Relaxed crystal structures

BaAg2SiSeS3 (Cm), relaxed in r2SCAN+rVV10:
{"group": "Cm", "cell": {"a": 9.724, "b": 9.567, "c": 6.266, "beta": 140.08}, "sites": [["Ag", "4b", 0.5, 0.2565, 0.5], ["Ba", "2a", 0.5004, 0, -0.0135], ["Si", "2a", -0.0184, 0, -0.025], ["Se", "2a", 0.3291, 0, 0.2779], ["S", "2a", 0.9599, 0, 0.2879], ["S", "4b", 0.838, 0.1847, 0.6816]]}

LaAg2AlS4 (I222), relaxed in r2SCAN+rVV10:
{"group": "I222", "cell": {"a": 6.875, "b": 6.807, "c": 7.26}, "sites": [["La", "2a", 0, 0, 0], ["Al", "2c", 0, 0, 0.5], ["Ag", "4j", 0, 0.5, 0.296], ["S", "8k", 0.1921, 0.1907, 0.3259]]}

CsAg2VS4 (Ama2), relaxed in r2SCAN+rVV10:
{"group": "Ama2", "cell": {"a": 7.694, "b": 18.857, "c": 5.848}, "sites": [["V", "4b", 0.25, 0.115, 0], ["Ag", "4a", 0, 0, 0.0737], ["Ag", "4b", 0.25, 0.1125, 0.5001], ["Cs", "4b", 0.25, 0.8223, 0.7465], ["S", "4b", 0.25, 0.0163, 0.792], ["S", "4b", 0.25, 0.2083, 0.7904], ["S", "8c", 0.013, 0.1236, 0.2111]]}

CsAg2VSeS3 (Ama2), relaxed in r2SCAN+rVV10:
{"group": "Ama2", "cell": {"a": 7.711, "b": 19.131, "c": 5.871}, "sites": [["V", "4b", 0.25, 0.1155, 0], ["Ag", "4a", 0, 0, 0.0883], ["Ag", "4b", 0.25, 0.1173, 0.4977], ["Cs", "4b", 0.25, 0.8188, 0.7521], ["Se", "4b", 0.25, 0.0127, 0.7775], ["S", "4b", 0.25, 0.2082, 0.7938], ["S", "8c", 0.013, 0.1233, 0.2092]]}

RbAg2VS4 (Ama2), relaxed in r2SCAN+rVV10:
{"group": "Ama2", "cell": {"a": 7.494, "b": 18.67, "c": 5.805}, "sites": [["V", "4b", 0.25, 0.1178, 0], ["Ag", "4a", 0, 0, 0.0847], ["Ag", "4b", 0.25, 0.1173, 0.5004], ["Rb", "4b", 0.25, 0.8235, 0.748], ["S", "4b", 0.25, 0.0187, 0.7885], ["S", "4b", 0.25, 0.2132, 0.7945], ["S", "8c", 0.0055, 0.1256, 0.2112]]}

CsAg2VSeS3 (C2), relaxed in r2SCAN+rVV10:
{"group": "C2", "cell": {"a": 19.318, "b": 5.874, "c": 7.676, "beta": 93.28}, "sites": [["V", "4c", 0.113, 0, 0.2676], ["Ag", "2a", 0, 0.0857, 0], ["Ag", "2b", 0, 0.0428, 0.5], ["Ag", "4c", 0.1131, 0.4976, 0.2672], ["Cs", "4c", 0.8279, 0.7413, 0.2223], ["S", "4c", 0.0184, 0.785, 0.2438], ["Se", "4c", 0.2127, 0.7886, 0.292], ["S", "4c", 0.1226, 0.2086, 0.0307], ["S", "4c", 0.1169, 0.2086, 0.5052]]}

CsAg2VSeS3 (Pna21), relaxed in r2SCAN+rVV10:
{"group": "Pna2_1", "cell": {"a": 7.686, "b": 19.142, "c": 5.862}, "sites": [["V", "4a", 0.3045, 0.3634, 0], ["Ag", "4a", 0.025, 0.2605, 0.0618], ["Ag", "4a", 0.3038, 0.3644, 0.4976], ["Cs", "4a", 0.3051, 0.0766, 0.7352], ["S", "4a", 0.2825, 0.2685, 0.7837], ["Se", "4a", 0.3301, 0.4636, 0.791], ["S", "4a", 0.0671, 0.3799, 0.2085], ["S", "4a", 0.5408, 0.3606, 0.2083]]}

CsAg2VSeS3 (P1), relaxed in r2SCAN+rVV10:
{"group": "P1", "cell": {"a": 7.697, "b": 6.386, "c": 6.492, "alpha": 63.67, "beta": 52.77, "gamma": 88.37}, "sites": [["Cs", "1a", 0, 0, 0], ["V", "1a", 0.4449, 0.4592, 0.0016], ["Ag", "1a", 0.6833, 0.1881, 0.6901], ["Ag", "1a", 0.3776, 0.7359, 0.2901], ["Se", "1a", 0.7651, 0.7758, 0.7605], ["S", "1a", 0.4687, 0.4761, 0.6448], ["S", "1a", 0.1137, 0.4791, 0.3242], ["S", "1a", 0.4724, 0.1246, 0.2592]]}

CsAg2AsSeS3 (P1), relaxed in r2SCAN+rVV10:
{"group": "P1", "cell": {"a": 7.177, "b": 6.644, "c": 6.271, "alpha": 57.03, "beta": 60.52, "gamma": 87.91}, "sites": [["Cs", "1a", 0, 0, 0], ["As", "1a", 0.5015, 0.3826, 0.0131], ["Ag", "1a", 0.6531, 0.0258, 0.6718], ["Ag", "1a", 0.3401, 0.6905, 0.3579], ["Se", "1a", 0.8331, 0.6688, 0.7967], ["S", "1a", 0.5324, 0.3819, 0.6483], ["S", "1a", 0.2063, 0.4895, 0.2038], ["S", "1a", 0.4577, 0.0088, 0.3904]]}
